Relaxed structures: AlP0.8125Sb0.1875/GaP0.5Sb0.5 on AlAs(001)

Each layer is strained to the substrate's lattice, and an alloy is one quasirandom cell.

Bulk AlP0.8125Sb0.1875, strained in its (001) plane (AlP0.8125Sb0.1875), relaxed in r2SCAN+rVV10:
{"group": "Pmm2", "cell": {"a": 8.012, "b": 8.012, "c": 11.02}, "sites": [["Al", "2e", 0.2291, 0, 0.8046], ["Al", "2e", 0.2457, 0, 0.3161], ["Al", "2f", 0.2297, 0.5, 0.3056], ["Al", "2f", 0.232, 0.5, 0.8021], ["Al", "2g", 0, 0.2474, 0.0594], ["Al", "2g", 0, 0.2487, 0.5563], ["Al", "2h", 0.5, 0.233, 0.5718], ["Al", "2h", 0.5, 0.2501, 0.085], ["P", "1a", 0, 0, 0.4376], ["P", "1a", 0, 0, 0.9381], ["P", "1b", 0, 0.5, 0.4384], ["P", "1b", 0, 0.5, 0.9372], ["P", "1c", 0.5, 0, 0.4372], ["P", "4i", 0.2401, 0.2468, 0.1913], ["P", "4i", 0.2413, 0.2471, 0.6835], ["Sb", "1c", 0.5, 0, 0.9367], ["Sb", "1d", 0.5, 0.5, 0.4371], ["Sb", "1d", 0.5, 0.5, 0.9368]]}

A superlattice of the two layers (24 Al, 24 Ga, 34 P and 14 Sb atoms), relaxed in r2SCAN:
96
Lattice="8.0115 0 0 0 8.0115 0 0 0 34.0805" pbc="T T T"
Al 7.984 0.045 0.621
Al 8.008 3.966 0.586
Al 4.002 3.871 0.716
Al 4.028 0.12 0.752
P 1.96 0.051 1.991
P 6.048 0.053 2.036
P 1.959 3.953 1.986
P 6.046 3.955 1.99
Al 1.877 6.008 3.244
Al 6.13 6 3.26
Al 1.975 2.003 3.408
Al 6.029 2.013 3.424
P 0.001 6.006 4.701
P 0 2.007 4.752
P 3.999 2.007 4.775
Sb 3.999 6.006 4.761
Al 8.008 0 6.058
Al 8.01 4.008 6.061
Al 4.002 0.134 6.255
Al 4 3.874 6.26
P 1.923 0.02 7.49
P 6.081 0.02 7.49
P 1.923 3.988 7.489
P 6.082 3.987 7.49
Al 1.831 2.007 8.836
Al 6.174 2.004 8.841
Al 1.854 6.007 8.814
Al 6.151 6.009 8.819
P 0 2.007 10.324
Sb 3.999 2.008 10.317
P 0 6.006 10.317
Sb 3.999 6.004 10.312
Al 0.008 0.021 11.67
Al 8.008 3.986 11.687
Al 4.001 4.011 11.973
Al 3.991 8.006 11.955
P 6.088 0.021 13.109
P 1.917 0.018 13.162
P 1.916 3.985 13.166
P 6.087 3.987 13.16
Al 6.18 6.037 14.415
Al 1.967 2.002 14.549
Al 6.04 1.974 14.51
Al 1.817 6.007 14.458
P 4.026 1.972 15.863
P 7.989 1.983 15.878
Sb 4.018 6.024 15.871
P 7.983 6.031 15.938
Ga 7.91 3.967 17.198
Ga 8.001 0.046 17.292
Ga 4.145 3.864 17.3
Ga 4.008 0.122 17.393
P 6.04 0.044 18.679
P 1.965 0.068 18.693
Sb 1.988 3.978 18.747
P 6.06 3.954 18.682
Ga 6.097 6.013 19.954
Ga 6.056 1.987 20.09
Ga 1.884 6.194 20.111
Ga 1.978 1.857 20.248
P 4.061 1.925 21.482
P 7.973 1.96 21.525
P 7.951 6.069 21.455
Sb 4.039 6.042 21.561
Ga 7.997 4.028 22.744
Ga 7.89 0 22.905
Ga 4.006 3.798 22.901
Ga 4.173 0.165 23.067
P 6.081 0.075 24.448
Sb 1.977 0.043 24.487
Sb 1.946 3.933 24.46
Sb 6.052 3.974 24.464
Ga 6.017 6.197 25.84
Ga 6.156 1.856 26.015
Ga 2.03 5.984 26.022
Ga 1.819 1.993 26.197
Sb 7.964 6.04 27.55
P 7.934 1.928 27.586
Sb 4.045 1.957 27.575
Sb 4.085 6.071 27.576
Ga 7.847 3.84 28.962
Ga 8.002 0.123 29.139
Ga 4.219 4.011 29.128
Ga 4 0.011 29.3
Sb 1.974 3.98 30.455
P 6.089 3.96 30.548
P 6.054 0.037 30.553
P 1.947 0.058 30.559
Ga 6.167 6.012 31.83
Ga 1.824 6.134 31.909
Ga 2.009 1.912 32.044
Ga 6.018 1.99 31.959
P 7.997 1.987 33.327
Sb 4.016 6.017 33.304
P 4.029 1.977 33.36
P 7.982 6.032 33.375
